Relaxed surfaces of NiTi3Zn2 (P4/mmm)

Miller indices refer to the conventional cell with roughly a = 3.1 Å, c = 9.2 Å. A slab's termination, or an adsorbate's site, needn't be the most stable one. Unless it was free, the lattice is the bulk crystal's, which may come from another functional.

A (103) slab (5 Ni, 15 Ti and 10 Zn atoms, net moment 3.1 μB), relaxed in r2SCAN with the first 6 atoms held:
30
Lattice="3.0637 0 0 0 13.1848 0 0 0 23.6814" pbc="T T F"
Ti 1.532 8.875 11.743
Ti 1.532 0.185 11.841
Ni 0 6.778 11.841
Zn 0 11.118 11.788
Zn 0 2.437 11.893
Ti 1.532 4.68 11.938
Ti 1.532 -0.001 7.283
Zn 0 2.288 7.378
Ti 1.532 9.263 7.388
Zn 0 6.966 7.511
Ti 1.532 4.621 7.583
Ni 0 11.275 7.786
Ni 0 9.223 9.383
Zn 0 0.331 9.516
Ti 1.532 2.606 9.602
Ti 1.532 11.226 9.636
Ti 1.532 7.11 9.73
Zn 0 4.901 9.781
Zn 0 8.654 13.9
Ti 1.532 2.329 14.045
Ti 1.532 6.445 13.952
Ti 1.532 10.949 14.08
Zn 0 0.039 14.166
Ni 0 4.332 14.298
Ni 0 2.28 15.895
Ti 1.532 8.934 16.098
Zn 0 6.589 16.17
Ti 1.532 4.292 16.293
Zn 0 11.268 16.303
Ti 1.532 0.372 16.398

A (213) slab (9 Ni, 27 Ti and 18 Zn atoms, net moment 8.7 μB), relaxed in r2SCAN with the first 18 atoms held:
54
Lattice="6.8507 0 0 -1.3701 10.3081 0 0 0 24.8635" pbc="T T F"
Ti 4.796 1.142 11.12
Zn 1.37 9.673 11.145
Ni 0 2.732 11.175
Ti 2.055 4.322 11.231
Zn 4.11 6.098 11.205
Ti -0.685 7.886 11.175
Ti 2.055 1.688 12.376
Ni 4.11 3.278 12.432
Ti 3.425 8.432 12.432
Zn 5.481 10.22 12.402
Ti 6.166 4.868 12.488
Zn 1.37 6.645 12.462
Ti 6.166 2.235 13.632
Zn 4.11 0.458 13.658
Ni 1.37 3.824 13.688
Ti 3.425 5.414 13.744
Zn 5.481 7.191 13.718
Ti 0.685 8.979 13.688
Ti 4.729 9.994 7.508
Ti 3.573 2.581 7.626
Zn 5.524 4.444 7.623
Ti 0.691 6.202 7.59
Zn 2.807 8.014 7.561
Ni 1.391 1.08 7.829
Zn 0.198 8.762 8.257
Zn 3.019 5.19 8.4
Ni 5.787 1.905 8.607
Ti 3.571 0.159 8.688
Ti 0.919 3.357 8.679
Ti 5.043 6.966 8.659
Ti 0.578 0.457 9.857
Ti 1.866 7.221 9.887
Ti 4.623 3.657 9.962
Zn -0.136 5.438 10.024
Zn 3.994 9.004 9.967
Ni 2.5 2.039 10.051
Zn 1.506 1.118 14.839
Ni 5.721 4.517 14.812
Ti 3.598 2.9 14.902
Zn 2.857 7.861 14.897
Ti 0.792 6.1 15.007
Ti 4.985 9.644 14.977
Ti 0.451 3.199 16.184
Ti 4.649 6.398 16.175
Ti 1.808 9.898 16.204
Ni 2.434 4.651 16.256
Zn 5.202 1.366 16.464
Zn -0.198 8.103 16.607
Ni -0.021 5.476 17.035
Zn 2.697 2.112 17.24
Ti 4.647 3.975 17.237
Ti 0.68 0.354 17.273
Zn 4.043 8.851 17.302
Ti 2.121 6.871 17.356

A (110) slab (5 Ni, 15 Ti and 10 Zn atoms, net moment 4.5 μB), relaxed in r2SCAN:
30
Lattice="4.3328 0 0 0 9.4531 0 0 0 23.3656" pbc="T T F"
Ti 0 1.345 7.343
Zn 2.166 2.938 7.301
Zn 2.166 6.515 7.301
Ti 0 8.108 7.343
Ti 0 4.727 7.39
Ni 2.166 0 7.701
Ti 2.166 4.727 9.354
Zn 0 3.079 9.502
Zn 0 6.374 9.502
Ni 0 0 9.563
Ti 2.166 1.482 9.571
Ti 2.166 7.971 9.571
Ni 2.166 0 11.683
Ti 0 1.477 11.683
Zn 2.166 3.19 11.683
Ti 0 4.727 11.683
Zn 2.166 6.263 11.683
Ti 0 7.976 11.683
Ni 0 0 13.803
Ti 2.166 1.482 13.795
Ti 2.166 7.971 13.795
Zn 0 3.079 13.863
Zn 0 6.374 13.863
Ti 2.166 4.727 14.012
Ni 2.166 0 15.664
Ti 0 1.345 16.022
Ti 0 4.727 15.976
Ti 0 8.108 16.022
Zn 2.166 2.938 16.065
Zn 2.166 6.515 16.065

A (001) slab (2 Ni, 6 Ti and 4 Zn atoms, net moment 3.2 μB), relaxed in r2SCAN with the first 6 atoms held:
12
Lattice="3.0637 0 0 0 3.0637 0 0 0 31.9665" pbc="T T F"
Zn 0 0 11.861
Ti 1.532 1.532 13.512
Zn 0 0 15.163
Ti 1.532 1.532 16.803
Ni 0 0 18.239
Ti 1.532 1.532 19.674
Ti 1.532 1.532 7.369
Ni 0 0 8.898
Ti 1.532 1.532 10.237
Zn 0 0 21.333
Ti 1.532 1.532 23.024
Zn 0 0 24.663

A (214) slab (9 Ni, 27 Ti and 18 Zn atoms, net moment 8.4 μB), relaxed in r2SCAN with the first 20 atoms held:
54
Lattice="6.8507 0 0 2.7403 10.927 0 0 0 25.1383" pbc="T T F"
Ti 0.685 1.163 10.676
Zn 8.221 10.328 10.906
Ti 6.166 8.556 11.141
Zn 4.11 6.784 11.377
Ti 2.055 5.022 11.607
Ni 6.851 3.436 11.734
Ti 4.796 1.85 11.862
Zn 2.74 0.088 12.091
Ti 3.425 9.243 12.327
Zn 8.221 7.471 12.562
Ti 6.166 5.709 12.792
Ni 4.11 4.123 12.92
Ti 2.055 2.538 13.047
Zn 6.851 0.775 13.277
Ti 7.536 9.93 13.512
Zn 5.481 8.158 13.748
Ti 3.425 6.396 13.977
Ni 1.37 4.811 14.105
Ti 6.166 3.225 14.232
Zn 4.11 1.463 14.462
Zn 2.71 8.453 7.605
Ti 7.546 6.548 7.816
Zn 5.525 4.756 7.978
Ti 3.6 2.848 8.203
Ti 6.078 0.138 8.385
Ni 1.368 1.47 8.55
Zn 6.938 9.113 8.553
Zn 2.981 5.482 8.696
Ti 4.954 7.26 8.878
Ti 7.756 3.8 9.118
Ni 5.8 2.343 9.296
Zn 4.17 9.779 9.429
Ti 3.511 0.605 9.549
Ti 2.076 7.796 9.962
Zn 6.812 6.031 10.305
Ti 4.688 4.265 10.432
Ni 2.563 2.749 10.66
Ti 4.893 10.639 14.725
Zn 2.766 8.854 14.876
Ti 7.476 7.204 15.115
Ni 5.777 5.341 15.354
Ti 3.401 3.865 15.458
Zn 1.191 2.043 15.792
Ti 6.016 0.26 15.893
Ni 2.519 6.27 16.281
Ti 4.7 7.735 16.325
Zn 6.691 9.488 16.517
Ti 7.671 4.59 16.676
Zn 5.581 2.859 16.792
Ti 3.437 1.185 16.942
Ni 6.881 6.863 17.248
Zn 4.092 10.29 17.194
Ti 8.951 8.4 17.423
Ti 4.548 5.304 17.47

A (101) slab (4 Ni, 12 Ti and 8 Zn atoms, net moment 2.7 μB), relaxed in r2SCAN with the first 8 atoms held:
24
Lattice="3.0637 0 0 0 9.9372 0 0 0 25.4098" pbc="T T F"
Ti 1.532 9.886 11.216
Zn 0 5.122 11.283
Ti 1.532 3.079 12.231
Ni 0 8.048 12.231
Zn 0 1.036 13.179
Ti 1.532 6.21 13.245
Ti 1.532 8.942 14.131
Zn 0 4.178 14.197
Zn 0 3.238 7.336
Ti 1.532 8.183 7.707
Ti 1.532 1.038 8.213
Zn 0 5.864 8.199
Ti 1.532 3.974 9.325
Ni 0 9.257 9.435
Ti 1.532 7.133 10.212
Zn 0 1.933 10.279
Ti 1.532 2.163 15.233
Ni 0 7.498 15.46
Zn 0 0.074 16.015
Ti 1.532 5.503 15.988
Zn 0 3.559 17.164
Ti 1.532 8.21 17.301
Ni 0 6.213 17.696
Ti 1.532 1.249 17.856

A (212) slab (8 Ni, 24 Ti and 16 Zn atoms, net moment 8.8 μB), relaxed in r2SCAN with the first 18 atoms held:
48
Lattice="6.8507 0 0 1.3701 9.8423 0 0 0 25.0263" pbc="T T F"
Ti 2.055 9.799 10.58
Ni 2.74 1.526 10.838
Ti 4.796 3.096 11.096
Zn 6.851 4.861 11.298
Ti 2.055 6.638 11.496
Zn 4.11 8.414 11.694
Ti 4.796 0.338 11.896
Ni 6.851 1.907 12.154
Ti 2.055 3.477 12.412
Zn 4.11 5.243 12.614
Ti 6.166 7.019 12.812
Zn 1.37 8.796 13.01
Ti 2.055 0.719 13.212
Ni 4.11 2.289 13.47
Ti 6.166 3.858 13.728
Zn 1.37 5.624 13.93
Ti 3.425 7.401 14.128
Zn 5.481 9.177 14.326
Zn 1.303 3.513 7.398
Ti 3.357 5.368 7.764
Zn 5.517 7.197 7.845
Ti 7.505 9.14 8.075
Ni 1.382 0.805 8.503
Ti 3.544 2.394 8.524
Zn 5.677 4.186 8.493
Zn 2.854 7.81 8.84
Ti 7.67 5.94 8.873
Ti 4.879 9.472 9.199
Ni 5.544 1.139 9.712
Ti 0.655 2.722 9.742
Zn 2.681 4.425 10.096
Ti 4.695 6.204 10.142
Zn 6.804 8.013 10.413
Ti 6.26 1.14 14.546
Ni 1.544 2.765 14.688
Ti 3.465 4.298 15.025
Zn 5.468 6.017 15.164
Ti 7.458 7.723 15.468
Ti 3.226 1.356 15.892
Zn 2.568 9.405 15.938
Ni 5.172 2.79 16.103
Ti 7.433 4.578 16.275
Zn 2.695 6.339 16.626
Ti 4.798 8.095 16.636
Zn 5.413 0.134 16.835
Ti 0.505 2.025 16.98
Ni 2.731 3.514 17.008
Ti 4.863 4.82 17.455

A (215) slab (10 Ni, 30 Ti and 20 Zn atoms, net moment 9.1 μB), relaxed in r2SCAN with the first 24 atoms held:
60
Lattice="6.8507 0 0 0 11.6745 0 0 0 25.5133" pbc="T T F"
Zn 5.481 11.596 10.678
Ti 2.055 5.585 10.805
Ni 0 4.02 11.092
Ti 3.425 9.857 11.092
Ti 4.796 2.456 11.38
Zn 1.37 8.118 11.507
Zn 2.74 0.726 11.788
Ti 6.166 6.389 11.914
Ni 4.11 4.824 12.202
Ti 0.685 10.661 12.202
Ti 2.055 3.26 12.49
Zn 5.481 8.922 12.616
Zn 0 1.53 12.897
Ti 3.425 7.193 13.024
Ni 1.37 5.628 13.311
Ti 4.796 11.465 13.311
Ti 6.166 4.064 13.599
Zn 2.74 9.726 13.726
Zn 4.11 2.334 14.007
Ti 0.685 7.997 14.133
Ti 2.055 0.595 14.421
Ni 5.481 6.432 14.421
Ti 3.425 4.868 14.709
Zn 0 10.53 14.835
Zn 6.741 9.154 7.521
Ti 3.663 3.135 7.779
Ti 4.745 7.316 7.96
Ti 6.101 0.145 8.093
Ni 1.302 1.633 8.163
Zn 2.605 5.606 8.201
Ti 0.485 3.941 8.477
Zn 4.111 9.969 8.471
Ti 2.102 8.163 8.939
Ni 5.675 2.292 9.082
Ti 3.462 0.88 9.195
Zn 0.074 6.487 9.199
Zn 1.474 10.771 9.168
Ti 4.76 4.787 9.672
Ni 2.375 3.378 9.838
Ti 6.21 9.055 9.98
Ti 0.753 1.549 10.337
Zn 4.129 7.325 10.503
Zn 1.352 3.127 15.01
Ti 4.728 8.903 15.176
Ti 6.122 1.397 15.534
Ni 3.106 7.074 15.675
Ti 0.721 5.665 15.842
Zn 5.406 3.965 16.314
Ti 2.018 9.572 16.318
Zn 4.006 11.356 16.346
Ni 6.656 8.16 16.431
Ti 3.378 2.289 16.574
Zn 1.369 0.484 17.042
Ti 4.996 6.511 17.036
Zn 2.875 4.846 17.312
Ni 4.178 8.819 17.35
Ti 6.23 10.307 17.42
Ti 0.735 3.136 17.553
Ti 1.818 7.317 17.735
Zn 5.591 1.298 17.993

A (100) slab (4 Ni, 12 Ti and 8 Zn atoms, net moment 4.6 μB), relaxed in r2SCAN with the first 12 atoms held:
24
Lattice="3.0637 0 0 0 9.4531 0 0 0 25.4231" pbc="T T F"
Ni 0 0 10.414
Zn 0 3.075 10.414
Zn 0 6.378 10.414
Ti 1.532 1.436 11.946
Ti 1.532 4.727 11.946
Ti 1.532 8.017 11.946
Ni 0 0 13.477
Zn 0 3.075 13.477
Zn 0 6.378 13.477
Ti 1.532 1.436 15.009
Ti 1.532 4.727 15.009
Ti 1.532 8.017 15.009
Zn 0 3.097 7.283
Zn 0 6.357 7.283
Ni 0 0 7.611
Ti 1.532 1.467 8.84
Ti 1.532 4.727 8.829
Ti 1.532 7.986 8.84
Ni 0 0 16.487
Zn 0 3.045 16.559
Zn 0 6.408 16.559
Ti 1.532 1.362 18.049
Ti 1.532 4.727 17.997
Ti 1.532 8.091 18.049

A (115) slab (8 Ni, 24 Ti and 16 Zn atoms, net moment 8.3 μB), relaxed in r2SCAN with the first 18 atoms held:
48
Lattice="4.3328 0 0 2.1664 14.3768 0 0 0 25.7529" pbc="T T F"
Ti 2.166 3.108 10.911
Zn 2.166 0.39 11.092
Ti 4.333 12.056 11.281
Ni 4.333 9.48 11.623
Ti 4.333 6.904 11.966
Zn 4.333 4.194 12.155
Ti 4.333 1.476 12.336
Zn 2.166 13.135 12.516
Ti 2.166 10.424 12.705
Ni 2.166 7.848 13.048
Ti 2.166 5.272 13.391
Zn 2.166 2.561 13.58
Ti 4.333 14.22 13.76
Zn 4.333 11.502 13.941
Ti 4.333 8.792 14.13
Ni 4.333 6.216 14.472
Ti 4.333 3.639 14.815
Zn 4.333 0.929 15.004
Ni 4.333 0.057 7.792
Ti 2.166 11.896 7.806
Zn 2.166 9.169 7.924
Ti 2.166 6.436 8.297
Zn 2.166 3.754 8.378
Ti 2.166 1.013 8.481
Ti 4.333 10.349 9.014
Ni 4.333 12.953 8.993
Zn 4.333 7.696 9.154
Zn 4.333 2.314 9.353
Ti 4.333 4.99 9.453
Ti 2.166 13.928 9.94
Ni 2.166 11.512 10.157
Ti 2.166 8.649 10.515
Zn 2.166 5.846 10.839
Ti 2.166 12.674 15.225
Zn 2.166 9.945 15.258
Ti 2.166 7.199 15.589
Ni 2.166 4.525 15.815
Ti 2.166 1.85 16.26
Ti 4.333 10.79 16.646
Zn 4.333 13.497 16.794
Zn 4.333 8.061 17.028
Ni 4.333 2.926 17.051
Ti 4.333 5.406 17.111
Ti 4.333 0.515 17.594
Ti 2.166 9.356 17.813
Zn 2.166 12.072 17.756
Ti 2.166 3.786 18.243
Zn 2.166 6.575 18.168

A (301) slab (11 Ni, 33 Ti and 22 Zn atoms, net moment 10.3 μB), relaxed in r2SCAN with the first 22 atoms held:
66
Lattice="3.0637 0 0 0 28.5245 0 0 0 25.5384" pbc="T T F"
Ni 0 9.069 11.081
Ti 1.532 23.332 11.081
Zn 0 12.127 11.411
Ti 1.532 26.603 11.434
Ti 1.532 0.934 11.743
Zn 0 15.41 11.766
Ti 1.532 4.206 12.096
Ni 0 18.468 12.096
Ti 1.532 7.477 12.45
Zn 0 21.526 12.427
Ti 1.532 10.332 12.758
Zn 0 24.809 12.781
Ti 1.532 13.604 13.112
Ni 0 27.866 13.112
Zn 0 2.4 13.442
Ti 1.532 16.876 13.465
Zn 0 5.683 13.797
Ti 1.532 19.731 13.774
Ni 0 8.74 14.127
Ti 1.532 23.003 14.127
Zn 0 11.798 14.457
Ti 1.532 26.274 14.481
Zn 0 3.366 7.291
Ti 1.532 17.677 7.606
Zn 0 6.323 7.676
Ti 1.532 20.417 7.692
Ti 1.532 23.558 8.158
Ni 0 9.343 8.327
Zn 0 12.488 8.314
Zn 0 15.449 8.496
Ti 1.532 27.07 8.498
Ti 1.532 1.348 8.589
Ti 1.532 4.569 9.054
Ni 0 19.05 9.183
Ti 1.532 7.769 9.389
Zn 0 21.744 9.458
Ti 1.532 10.69 9.679
Zn 0 25.151 9.693
Ti 1.532 13.874 10.043
Ni 0 28.297 10.121
Ti 1.532 17.093 10.268
Zn 0 2.712 10.399
Zn 0 6.003 10.789
Ti 1.532 20.009 10.824
Ti 1.532 0.606 14.699
Zn 0 14.93 14.793
Ti 1.532 3.91 15.241
Ni 0 18.498 15.362
Ti 1.532 7.195 15.5
Zn 0 21.154 15.482
Ti 1.532 10.08 15.865
Zn 0 24.471 15.852
Ni 0 27.69 16.071
Ti 1.532 13.165 16.287
Ti 1.532 16.567 16.282
Zn 0 1.941 16.381
Ni 0 8.459 16.914
Zn 0 5.557 16.99
Ti 1.532 19.49 16.984
Ti 1.532 22.652 17.109
Ti 1.532 26.099 17.42
Zn 0 11.378 17.678
Ti 1.532 0.264 17.835
Zn 0 14.879 17.806
Ni 0 17.622 17.803
Ti 1.532 3.407 17.991

A (104) slab (6 Ni, 18 Ti and 12 Zn atoms, net moment 6.5 μB), relaxed in r2SCAN with the first 14 atoms held:
36
Lattice="3.0637 0 0 0 15.4773 0 0 0 25.5648" pbc="T T F"
Ti 1.532 10.289 10.73
Zn 0 12.504 11.093
Ti 1.532 14.725 11.464
Zn 0 1.469 11.836
Ti 1.532 3.684 12.199
Ni 0 5.774 12.4
Ti 1.532 7.864 12.601
Zn 0 10.078 12.964
Ti 1.532 12.299 13.336
Zn 0 14.521 13.707
Ti 1.532 1.258 14.07
Ni 0 3.348 14.271
Ti 1.532 5.438 14.472
Zn 0 7.652 14.835
Zn 0 1.955 7.445
Ti 1.532 4.25 7.883
Zn 0 6.56 8.12
Ti 1.532 8.84 8.173
Ti 1.532 12.852 8.921
Ni 0 10.753 8.962
Zn 0 15.225 9.173
Ti 1.532 1.923 9.585
Zn 0 4.145 10.073
Ni 0 8.424 10.106
Ti 1.532 6.35 10.342
Ti 1.532 9.839 15.259
Zn 0 12.045 15.656
Ti 1.532 14.266 15.858
Ni 0 0.842 16.044
Ti 1.532 2.974 16.452
Zn 0 5.291 16.693
Ti 1.532 7.585 17.032
Zn 0 9.853 17.524
Ni 0 14.053 17.651
Ti 1.532 12.09 17.912
Ti 1.532 0.642 18.12
